Relaxed structures from a DFT study of these cases:
- an O vacancy with added NH near the interface of amorphous Al2O3 on amorphous InGaZnO4
- an O vacancy near the interface of amorphous Al2O3 on amorphous InGaZnO4

They can include metastable forms and reference structures, such as a clean host or a free molecule. Learned potentials proposed many of the starting structures, and made any amorphous part.

A periodic cell (Al52Ga20HIn20NO157Zn20, charge +1, net moment 1 μB), relaxed in r2SCAN:
271
Lattice="11 0 0 0 11 0 0 0 25.6374" pbc="T T T"
O 7.601 9.482 0.241
Ga 8.309 3.741 0.325
O 0.297 9.917 0.253
In 2.591 3.949 0.509
Zn 6.958 0.25 0.686
Zn 3.581 0.532 0.69
O 5.723 7.183 0.659
Ga 5.717 5.3 1.086
O 8.996 5.317 1.085
In 3.6 7.511 1.097
O 1.412 7.717 1.144
In 9.435 9.088 1.081
O 5.894 3.227 1.186
In 10.972 6.139 1.166
O 3.863 5.382 1.336
O 3.118 2.198 1.642
O 9.087 2.652 1.629
O 3.369 9.805 1.606
Zn 10.989 2.892 1.651
O 0.422 0.971 1.763
Zn 1.492 9.639 1.847
O 0.948 4.466 2.177
O 5.84 0.277 2.348
O 9.67 7.525 2.546
O 8.824 10.577 2.522
Ga 5.824 2.103 2.576
O 6.429 5.562 2.872
Zn 8.475 5.793 2.94
Ga 10.399 0.3 3.123
O 4.347 7.702 3.103
Ga 2.884 2.015 3.436
Zn 8.868 2.853 3.534
O 0.427 9.715 3.5
In 4.322 9.883 3.49
O 1.091 6.708 3.711
O 7.17 2.063 3.851
O 4.63 2.684 3.891
Zn 5.02 4.695 3.973
Ga 1.364 4.864 3.964
Ga 10.767 7.963 3.979
O 2.955 0.361 4.183
In 7.44 10.914 4.203
O 1.665 2.995 4.346
O 9.361 4.542 4.252
Zn 2.91 7.118 4.273
In 6.086 7.333 4.307
O 10.11 1.446 4.533
O 6.063 9.403 4.495
O 3.233 5.185 4.561
O 7.972 6.922 5.036
Zn 1.63 10.178 5.017
O 2.994 8.831 5.135
Ga 5.779 2.411 5.493
O 6.202 4.228 5.531
Zn 0.138 2.904 5.625
O 8.801 10.069 5.589
O 10.715 8.113 5.781
O 0.858 4.867 5.884
O 6.698 0.928 6.027
In 8.288 5 5.953
O 5.104 6.805 6.13
In 2.817 4.024 6.344
In 9.805 0.521 6.628
O 4.179 2.314 6.554
Zn 0.32 6.495 6.72
In 8.732 8.234 6.66
O 0.872 10.732 6.718
In 3.925 8.276 6.926
Zn 2.788 0.889 7.028
O 9.743 2.625 7.049
O 1.529 2.498 7.141
O 4.22 10.374 7.321
Zn 5.654 5.362 7.368
O 9.437 6.259 7.379
O 1.801 7.612 7.59
In 6.407 10.823 7.735
O 7.434 4.432 7.797
O 7.048 8.804 7.833
Ga 0.828 9.212 7.804
O 3.994 4.489 8.03
O 8.469 0.41 8.322
In 8.088 2.563 8.5
Ga 4.398 2.691 8.501
O 10.135 8.917 8.489
O 6.069 1.884 8.649
In 0.271 3.092 8.715
Zn 8.53 5.542 9.002
O 4.205 8.28 9.041
O 3.33 1.162 9.056
Ga 3.861 10.177 9.209
O 5.937 6.065 9.303
O 1.94 9.75 9.266
O 10.935 1.163 9.464
O 9.491 3.875 9.611
Zn 2.265 7.586 9.562
In 6.308 8.108 9.647
Zn 1.64 0.548 9.944
O 5.643 10.396 9.911
O 1.668 3.927 10.006
Ga 9.979 7.92 10.062
O 8.323 7.045 10.248
In 9.366 0.154 10.301
Ga 4.686 5.25 10.336
O 4.538 3.383 10.383
O 0.495 6.97 10.408
Zn 6.034 1.465 10.57
O 7.99 1.717 10.638
O 3.183 6.365 10.789
Ga 2.86 3.022 11.149
O 9.697 9.36 11.255
O 2.233 1.364 11.592
In 9.254 3.049 11.603
In 1.203 5.355 11.605
O 3.353 9.317 11.605
O 5.881 8.388 11.924
Zn 7.503 6.264 11.98
Ga 4.211 7.441 11.984
Zn 5.064 10.268 12.024
O 5.385 5.852 12.075
O 5.248 1.156 12.255
O 0.032 3.665 12.309
O 10.161 1.032 12.428
O 8.069 4.511 12.447
O 2.795 4.175 12.572
Ga 0.964 1.278 12.86
Ga 2.187 9.154 13.022
Ga 9.736 8.928 13.056
O 8.25 7.758 13.227
O 0.506 8.312 13.342
Zn 4.406 4.668 13.418
O 3.232 7.621 13.53
O 0.537 5.672 13.636
Ga 6 1.772 13.779
Ga 6.628 8.419 13.765
O 1.581 10.734 13.797
O 7.825 2.039 13.953
O 5.874 3.612 14.041
O 6.021 10.126 14.03
Al 0.074 4.028 14.102
Al 7.701 3.967 14.092
O 0.736 2.31 14.348
O 9.492 10.05 14.473
In 9.618 1.186 14.609
Al 0.591 7.064 14.643
O 9.419 3.786 14.833
O 7.389 5.552 15.002
O 5.647 7.627 15.221
O 3.396 9.526 15.208
O 5.063 1.268 15.337
O 4.094 5.701 15.259
Al 3.657 7.56 15.324
Al 4.922 10.492 15.356
O 10.153 7.357 15.59
Al 1.889 10.469 15.565
O 1.974 6.865 15.686
O 3.039 3.389 15.771
Al 5.776 5.687 15.842
O 0.694 4.266 15.929
H 7.699 10.588 15.94
Al 2.445 5.077 16.009
Al 8.622 6.501 15.962
Al 1.387 2.515 16.088
Al 9.656 9.199 16.108
O 8.068 8.217 16.239
O 2.226 0.986 16.297
O 0.46 9.703 16.318
Al 4.548 2.702 16.372
O 10.512 1.878 16.511
N 8.442 10.768 16.621
Al 9.732 3.538 16.671
O 5.705 4.059 16.739
Al 6.456 8.223 16.937
O 5.475 9.757 16.852
O 8.866 5.127 17.124
O 8.024 2.732 17.194
O 3.915 7.668 17.285
O 6.56 6.383 17.367
Al 7.241 4.279 17.604
O 2.48 5.226 17.788
O 2.729 10.179 17.768
Al 7.965 1.115 17.883
O 4.277 1.917 17.921
Al 4.157 9.28 17.946
O 1.529 2.607 18.044
Al 0.965 9.614 18.056
Al 2.618 1.045 18.175
Al 2.695 6.873 18.333
O 10.299 3.539 18.471
O 1.349 7.968 18.527
O 10.177 9.142 18.561
O 6.505 0.519 18.656
Al 10.893 1.829 18.715
Al 1.16 4.329 18.654
O 6.732 8.498 18.705
O 0.861 0.235 18.837
O 0.11 5.762 18.871
O 9.334 0.929 18.958
Al 7.183 6.777 19.122
Al 9.445 5.062 19.213
O 7.468 4.727 19.302
O 8.928 6.84 19.283
Al 10.681 7.462 19.257
Al 5.123 1.509 19.47
O 4.559 9.332 19.686
Al 9.502 10.333 19.705
Al 6.395 9.956 19.813
O 3.338 0.903 19.912
O 3.45 6.744 19.932
O 1.894 4.261 20.338
O 5.948 6.379 20.342
O 5.997 2.8 20.448
O 0.494 1.944 20.471
O 8.007 10.146 20.526
Al 0.998 0.213 20.746
Al 6.156 4.619 20.795
Al 4.855 7.754 20.774
O 5.576 0.35 20.88
O 9.773 4.722 20.936
O 2.082 9.766 20.864
O 0.108 7.489 20.986
Al 3.769 10.486 20.976
Al 2.958 5.492 21.07
O 10.472 10.38 21.121
Al 1.334 3.026 21.503
O 6.218 8.763 21.478
O 4.384 4.58 21.637
Al 6.611 1.658 21.828
Al 0.054 5.801 21.815
Al 1.666 8.183 21.783
O 3.619 8.228 22.026
O 1.822 6.291 22.156
Al 7.605 9.605 22.161
O 8.281 2.342 22.255
O 7.2 4.859 22.298
Al 8.886 4.197 22.395
O 2.715 2.477 22.526
O 1.027 0.484 22.557
O 0.444 3.995 22.641
O 3.885 10.94 22.779
Al 4.166 3.39 22.937
Al 10.629 10.252 22.905
O 6.993 0.1 23.009
O 9.078 9.084 23.016
O 5.631 2.414 23.131
O 9.789 5.951 23.09
Al 2.493 0.872 23.335
O 0.782 8.86 23.289
O 5.041 6.43 23.598
Al 6.599 5.76 23.716
Al 4.163 7.902 23.653
Al 9.294 7.468 23.785
Al 5.367 10.826 23.76
Al 8.731 1.733 23.879
O 10.02 0.538 24.204
O 9.332 3.546 24.208
O 7.595 7.168 24.206
Al 0.117 3.942 24.341
O 5.381 9.12 24.264
O 4.085 3.487 24.703
O 2.85 8.047 24.784
O 2.168 0.541 24.992
Al 5.74 2.655 25.029
Al 1.066 8.394 25.027
O 6.711 4.604 25.098
O 5.22 0.818 25.236
O 7.526 1.952 25.184
O 1.022 5.156 25.214
O 10.287 7.666 25.246
Al 6.583 8.226 25.22
O 0.598 2.583 25.358
Al 0.462 0.75 25.527

A periodic cell (Al52Ga20HIn20NO157Zn20, charge +1, net moment 1 μB), relaxed in r2SCAN:
271
Lattice="11 0 0 0 11 0 0 0 25.6374" pbc="T T T"
O 7.582 9.486 0.212
O 0.284 9.916 0.233
Ga 8.299 3.762 0.318
In 2.577 3.948 0.497
O 5.697 7.186 0.638
Zn 6.963 0.259 0.689
Zn 3.561 0.539 0.679
Ga 5.694 5.303 1.073
O 8.965 5.34 1.092
In 3.574 7.513 1.085
O 1.39 7.721 1.134
In 9.416 9.09 1.053
O 5.862 3.231 1.168
In 10.95 6.144 1.174
O 3.841 5.385 1.315
O 3.09 2.2 1.641
O 9.088 2.67 1.605
Zn 10.993 2.892 1.641
O 3.341 9.816 1.597
O 0.41 0.968 1.737
Zn 1.464 9.644 1.845
O 0.932 4.475 2.179
O 5.822 0.292 2.344
O 9.641 7.549 2.536
O 8.789 10.61 2.451
Ga 5.793 2.123 2.57
O 6.389 5.563 2.859
Zn 8.442 5.822 2.953
Ga 10.363 0.307 3.084
O 4.287 7.701 3.092
Ga 2.841 2.027 3.439
Zn 8.852 2.886 3.507
O 0.394 9.733 3.499
In 4.261 9.883 3.496
O 1.04 6.719 3.714
O 7.157 2.098 3.82
O 4.593 2.69 3.887
Zn 4.98 4.701 3.966
Ga 1.329 4.876 3.977
Ga 10.725 7.987 3.98
In 7.368 10.925 4.123
O 2.9 0.367 4.173
O 9.354 4.561 4.253
Zn 2.862 7.125 4.277
In 6.024 7.327 4.289
O 1.623 3.011 4.355
O 10.097 1.471 4.483
O 6.018 9.393 4.46
O 3.199 5.194 4.569
O 7.921 6.902 4.995
Zn 1.586 10.195 5.048
O 2.943 8.838 5.136
Ga 5.726 2.435 5.494
O 6.171 4.247 5.523
O 8.752 10.062 5.471
Zn 0.129 2.947 5.657
O 10.642 8.135 5.783
O 6.596 0.904 5.942
O 0.846 4.912 5.91
In 8.278 4.996 5.958
O 5.052 6.837 6.125
In 2.795 4.066 6.391
In 9.75 0.549 6.477
O 4.152 2.353 6.583
In 8.642 8.241 6.581
Zn 0.274 6.541 6.741
O 0.798 10.751 6.738
In 3.863 8.296 6.94
O 9.73 2.633 7.028
Zn 2.756 0.94 7.074
O 1.505 2.524 7.167
O 4.147 10.405 7.303
Zn 5.652 5.395 7.35
O 9.384 6.319 7.388
O 1.72 7.688 7.626
In 6.349 10.835 7.67
O 7.428 4.432 7.788
O 7.036 8.829 7.81
Ga 0.788 9.299 7.908
O 4.002 4.527 8.047
O 8.434 0.422 8.15
In 8.089 2.563 8.505
Ga 4.409 2.72 8.546
O 6.074 1.886 8.639
O 10.113 9.073 8.696
In 0.248 3.064 8.772
Zn 8.512 5.544 9.021
O 4.183 8.329 9.047
O 3.32 1.184 9.099
O 5.95 6.119 9.248
Ga 3.86 10.229 9.208
O 1.946 9.787 9.338
O 10.918 1.176 9.614
O 9.446 3.841 9.63
Zn 2.241 7.615 9.587
In 6.298 8.152 9.655
O 5.668 10.404 9.838
O 1.685 3.914 9.998
In 9.352 10.925 10.003
Zn 1.636 0.549 10.08
Ga 9.98 7.924 10.209
Ga 4.691 5.286 10.281
O 8.319 7.067 10.266
O 4.541 3.422 10.378
O 0.493 6.957 10.43
Zn 6.11 1.303 10.544
O 8.063 1.53 10.584
O 3.2 6.39 10.74
Ga 2.878 3.021 11.171
O 9.716 9.393 11.373
In 9.249 2.872 11.647
In 1.207 5.333 11.601
O 2.208 1.4 11.679
O 3.368 9.332 11.786
Ga 4.211 7.49 11.945
O 5.887 8.463 11.925
O 5.438 5.914 11.992
Zn 7.532 6.248 11.971
O 5.214 1.23 12.217
O 0.004 3.65 12.268
Zn 4.989 10.327 12.27
O 8.14 4.497 12.4
O 2.816 4.22 12.547
O 10.124 1.057 12.739
Ga 0.956 1.277 12.993
Ga 9.761 8.998 13.19
O 8.298 7.772 13.271
Ga 2.285 9.11 13.29
Zn 4.357 4.886 13.383
O 3.239 7.349 13.483
O 0.512 8.317 13.467
O 0.552 5.626 13.643
Ga 5.905 2.038 13.67
Ga 6.648 8.421 13.727
O 7.752 2.135 13.864
O 1.555 10.759 13.868
O 5.879 3.845 14.004
O 6.158 10.164 14.012
Al 0.081 3.988 14.055
Al 7.767 4.022 14.056
O 0.95 2.465 14.358
Al 0.636 6.993 14.658
In 9.414 1.149 14.751
O 9.455 3.751 14.834
O 9.496 9.983 14.754
O 7.491 5.557 15.023
O 3.157 9.244 15.078
O 5.735 7.579 15.201
O 5.22 1.452 15.333
O 4.119 5.685 15.315
Al 3.645 7.502 15.301
Al 1.979 10.45 15.591
Al 5.967 10.892 15.588
O 1.979 6.781 15.737
O 10.223 7.233 15.674
O 3.06 3.401 15.831
Al 5.828 5.646 15.766
Al 8.637 6.5 16.045
Al 1.424 2.511 16.09
O 0.666 4.257 16.077
Al 2.455 5.055 16.073
Al 9.915 8.941 16.221
N 7.701 0.189 16.314
O 2.263 0.984 16.316
Al 4.579 2.762 16.411
O 8.18 8.257 16.38
O 0.569 9.639 16.356
H 7.987 10.219 16.44
O 10.531 1.861 16.504
Al 9.846 3.591 16.665
O 5.745 4.082 16.751
O 5.494 9.71 16.782
Al 6.477 8.166 16.909
O 8.071 2.825 17.223
O 8.944 5.147 17.18
O 6.661 6.351 17.337
O 3.965 7.64 17.295
Al 7.278 4.354 17.598
O 2.781 10.177 17.747
O 2.527 5.203 17.849
Al 7.928 1.229 17.862
O 4.312 1.925 17.929
Al 4.202 9.271 17.883
O 1.553 2.575 18.063
Al 1.062 9.595 18.066
Al 2.654 1.045 18.152
Al 2.736 6.862 18.341
O 10.163 9.101 18.418
O 10.327 3.513 18.498
O 6.506 0.515 18.642
Al 1.164 4.304 18.642
O 1.38 7.953 18.563
Al 10.906 1.795 18.655
O 6.713 8.47 18.688
O 0.869 0.198 18.827
O 9.338 0.834 18.804
O 0.125 5.748 18.866
Al 7.206 6.77 19.14
Al 9.463 5.05 19.203
Al 10.704 7.432 19.246
O 7.478 4.746 19.316
O 8.948 6.848 19.305
Al 5.103 1.52 19.488
Al 9.5 10.278 19.629
O 4.56 9.326 19.656
Al 6.387 9.91 19.811
O 3.348 0.891 19.905
O 3.458 6.734 19.954
O 1.874 4.243 20.345
O 5.952 6.377 20.342
O 0.458 1.913 20.449
O 6.011 2.795 20.441
O 8.015 10.12 20.482
Al 0.981 0.195 20.717
O 5.609 0.346 20.846
Al 6.16 4.618 20.789
Al 4.847 7.741 20.765
O 2.068 9.751 20.832
O 9.775 4.72 20.931
O 0.11 7.484 20.976
Al 3.752 10.45 20.951
Al 2.95 5.466 21.065
O 10.462 10.337 21.06
Al 1.297 3.002 21.485
O 6.218 8.764 21.451
O 4.381 4.557 21.623
Al 6.622 1.658 21.825
Al 0.055 5.793 21.805
Al 1.664 8.173 21.769
O 3.616 8.259 22.012
Al 7.607 9.606 22.133
O 1.823 6.285 22.151
O 8.284 2.343 22.251
O 7.197 4.854 22.295
Al 8.887 4.206 22.392
O 1.011 0.459 22.524
O 2.692 2.461 22.503
O 0.428 3.981 22.636
O 3.888 10.945 22.742
Al 4.148 3.367 22.92
Al 10.616 10.236 22.868
O 6.987 0.094 22.985
O 9.073 9.079 22.99
O 5.618 2.397 23.117
O 9.784 5.949 23.078
Al 2.478 0.854 23.304
O 0.772 8.852 23.27
O 5.03 6.439 23.558
Al 4.148 7.907 23.64
Al 6.584 5.762 23.703
Al 5.36 10.831 23.746
Al 9.282 7.465 23.77
Al 8.732 1.743 23.88
O 10.015 0.537 24.178
O 9.322 3.554 24.209
O 7.58 7.171 24.187
O 5.365 9.123 24.244
Al 0.11 3.942 24.337
O 4.069 3.479 24.684
O 2.833 8.044 24.769
O 2.159 0.532 24.962
Al 5.725 2.648 25.019
Al 1.049 8.393 25.015
O 6.697 4.61 25.087
O 5.206 0.815 25.227
O 7.513 1.954 25.174
O 1.001 5.159 25.215
O 10.271 7.665 25.23
Al 6.564 8.229 25.202
O 0.597 2.58 25.343
Al 0.455 0.746 25.504

A periodic cell (Al52Ga20HIn20NO157Zn20, charge +1, net moment 1 μB), relaxed in r2SCAN:
271
Lattice="11 0 0 0 11 0 0 0 25.6374" pbc="T T T"
O 7.572 9.475 0.234
O 0.28 9.913 0.242
Ga 8.291 3.75 0.317
In 2.565 3.949 0.5
O 5.684 7.171 0.63
Zn 6.96 0.251 0.71
Zn 3.553 0.542 0.7
Ga 5.686 5.294 1.078
O 8.953 5.334 1.085
In 3.57 7.509 1.092
O 1.389 7.717 1.145
In 9.412 9.089 1.058
O 5.855 3.236 1.18
In 10.94 6.143 1.183
O 3.833 5.379 1.331
O 9.085 2.668 1.612
O 3.337 9.813 1.606
O 0.405 0.972 1.747
O 3.088 2.21 1.651
Zn 10.987 2.898 1.653
Zn 1.46 9.643 1.851
O 0.922 4.481 2.191
O 5.814 0.293 2.365
O 8.771 10.617 2.445
O 9.632 7.546 2.543
Ga 5.78 2.127 2.579
O 6.385 5.569 2.862
Zn 8.431 5.821 2.944
Ga 10.346 0.309 3.079
O 4.287 7.702 3.096
Ga 2.831 2.037 3.445
Zn 8.841 2.893 3.509
O 0.378 9.736 3.496
In 4.256 9.887 3.502
O 1.035 6.728 3.727
O 7.147 2.108 3.826
O 4.582 2.7 3.895
Zn 4.965 4.713 3.961
Ga 1.323 4.885 3.983
Ga 10.715 7.991 3.985
In 7.353 10.932 4.124
O 2.897 0.377 4.173
O 9.347 4.57 4.25
Zn 2.859 7.132 4.283
In 6.023 7.334 4.292
O 1.615 3.018 4.36
O 10.088 1.478 4.473
O 6.006 9.399 4.48
O 3.19 5.201 4.578
O 7.918 6.916 5
Zn 1.58 10.208 5.03
O 2.938 8.852 5.13
Ga 5.716 2.448 5.495
O 6.157 4.261 5.519
O 8.748 10.062 5.452
Zn 0.119 2.956 5.654
O 10.641 8.148 5.788
O 6.585 0.916 5.944
O 0.837 4.915 5.915
In 8.266 5.01 5.949
O 5.042 6.849 6.122
In 9.745 0.551 6.45
In 2.784 4.074 6.4
O 4.144 2.362 6.592
In 8.641 8.254 6.588
Zn 0.268 6.545 6.735
O 0.796 10.767 6.721
In 3.863 8.316 6.933
O 9.726 2.626 7.017
Zn 2.738 0.949 7.08
O 1.495 2.524 7.16
Zn 5.641 5.405 7.341
O 4.124 10.425 7.306
O 9.381 6.32 7.382
O 1.729 7.696 7.6
In 6.326 10.844 7.667
O 7.413 4.431 7.773
O 7.022 8.843 7.806
Ga 0.787 9.301 7.864
O 8.421 0.422 8.118
O 3.997 4.538 8.053
In 8.074 2.555 8.474
Ga 4.402 2.724 8.543
O 6.067 1.886 8.639
O 10.095 9.064 8.617
In 0.244 3.047 8.774
Zn 8.506 5.524 9.003
O 4.172 8.353 9.046
O 3.299 1.195 9.127
O 5.929 6.131 9.232
Ga 3.845 10.252 9.213
O 1.922 9.787 9.325
O 10.903 1.169 9.634
O 9.425 3.815 9.598
Zn 2.239 7.644 9.564
In 6.283 8.163 9.648
O 5.653 10.424 9.835
In 9.334 10.899 9.945
O 1.727 3.888 9.95
Zn 1.609 0.52 10.127
Ga 9.975 7.898 10.116
O 8.31 7.066 10.21
Ga 4.674 5.287 10.262
O 4.558 3.415 10.369
O 0.487 6.939 10.355
Zn 6.093 1.311 10.554
O 8.053 1.482 10.581
O 3.189 6.416 10.728
Ga 2.889 2.978 11.146
O 9.758 9.365 11.291
In 1.27 5.349 11.524
In 9.233 2.839 11.608
O 2.193 1.382 11.716
O 3.364 9.371 11.814
Zn 7.504 6.243 11.907
Ga 4.212 7.518 11.935
O 5.884 8.479 11.902
O 5.429 5.928 11.959
O 10.992 3.692 12.112
O 5.244 1.261 12.261
O 8.156 4.504 12.336
Zn 4.995 10.352 12.309
O 2.842 4.213 12.485
O 10.142 1.145 12.808
Ga 0.979 1.279 13.078
Ga 9.791 8.885 13.072
O 8.285 7.715 13.177
Ga 2.292 9.129 13.325
Zn 4.335 4.916 13.361
O 0.557 8.258 13.412
O 3.281 7.36 13.492
O 0.671 5.579 13.617
Ga 5.925 2.11 13.7
Ga 6.667 8.404 13.707
Al 0.057 3.978 13.848
O 7.769 2.246 13.928
O 5.886 3.927 13.999
Al 7.818 4.095 14.007
O 6.164 10.14 14.005
O 1.517 10.754 13.951
O 1.035 2.602 14.336
Al 0.683 6.949 14.625
O 9.497 9.876 14.572
In 9.351 1.03 14.778
O 9.54 3.914 14.801
O 7.5 5.589 14.985
O 3.12 9.229 15.109
O 5.755 7.567 15.199
O 4.12 5.687 15.314
Al 3.661 7.504 15.315
O 5.321 1.47 15.391
O 10.225 7.179 15.586
Al 6.09 10.876 15.593
Al 5.836 5.625 15.699
O 1.993 6.774 15.748
Al 1.948 10.416 15.692
O 3.074 3.395 15.867
Al 8.655 6.46 16.032
Al 9.862 8.915 16.018
Al 1.425 2.525 16.1
Al 2.507 5.066 16.115
N 7.817 0.329 16.162
O 2.237 0.989 16.342
O 0.753 4.296 16.337
O 10.533 1.933 16.424
H 7.308 2.518 16.412
O 8.209 8.217 16.376
O 0.46 9.638 16.408
Al 4.562 2.731 16.467
Al 10.04 3.701 16.607
O 5.745 4.075 16.72
O 5.53 9.712 16.773
Al 6.507 8.167 16.919
O 8.891 5.049 17.131
O 7.759 2.669 17.261
O 4.005 7.653 17.301
O 6.678 6.317 17.352
Al 7.218 4.425 17.639
O 2.729 10.132 17.712
Al 7.855 0.97 17.902
O 2.642 5.215 17.89
Al 4.212 9.301 17.871
O 4.284 1.901 17.982
O 1.524 2.556 18.119
Al 0.984 9.543 18.13
Al 2.607 1.016 18.196
Al 2.8 6.877 18.371
O 10.172 3.431 18.479
Al 1.233 4.314 18.583
O 1.391 7.891 18.564
O 10.215 9.046 18.634
O 6.421 0.42 18.71
Al 10.869 1.787 18.698
O 6.744 8.461 18.705
O 9.319 0.764 18.805
O 0.862 0.192 18.85
O 0.107 5.67 18.853
Al 7.219 6.778 19.167
O 7.478 4.674 19.349
Al 9.46 4.963 19.256
O 8.956 6.761 19.31
Al 10.714 7.368 19.276
Al 5.079 1.448 19.542
O 4.553 9.298 19.657
Al 9.492 10.242 19.716
O 3.318 0.82 19.938
Al 6.364 9.897 19.855
O 3.476 6.733 19.999
O 1.878 4.245 20.34
O 5.961 6.345 20.343
O 0.43 1.906 20.484
O 5.986 2.749 20.473
O 7.99 10.132 20.538
Al 0.973 0.188 20.752
Al 6.149 4.578 20.803
Al 4.86 7.717 20.787
O 2.022 9.713 20.841
O 5.555 0.299 20.945
O 9.786 4.665 20.978
O 0.111 7.412 21.006
Al 3.729 10.376 21.014
Al 2.956 5.452 21.084
O 10.44 10.368 21.136
Al 1.306 3.002 21.481
O 6.231 8.723 21.471
O 4.385 4.536 21.635
Al 6.597 1.619 21.85
Al 1.646 8.15 21.788
Al 0.075 5.747 21.857
O 3.63 8.318 22.013
O 1.857 6.283 22.188
Al 7.596 9.591 22.18
O 8.258 2.318 22.266
O 7.183 4.836 22.307
Al 8.857 4.169 22.413
O 2.696 2.443 22.499
O 1.014 0.446 22.562
O 0.486 3.992 22.661
O 3.855 10.917 22.806
Al 4.145 3.347 22.929
Al 10.614 10.231 22.916
O 6.996 0.081 23.043
O 9.068 9.061 23.025
O 5.606 2.369 23.147
O 9.79 5.921 23.115
Al 2.472 0.859 23.337
O 0.761 8.831 23.289
O 5.023 6.455 23.521
Al 4.146 7.926 23.643
Al 6.566 5.759 23.703
Al 9.281 7.443 23.789
Al 5.348 10.835 23.775
Al 8.706 1.71 23.89
O 10.003 0.528 24.21
O 9.318 3.53 24.204
O 7.574 7.156 24.198
Al 0.1 3.947 24.347
O 5.369 9.123 24.26
O 4.058 3.476 24.692
O 2.832 8.042 24.777
O 2.149 0.548 24.996
Al 5.715 2.646 25.036
Al 1.048 8.383 25.029
O 6.679 4.602 25.085
O 7.506 1.955 25.196
O 0.991 5.164 25.228
Al 6.563 8.22 25.211
O 5.203 0.813 25.262
O 10.266 7.657 25.251
O 0.587 2.588 25.357
Al 0.444 0.752 25.522
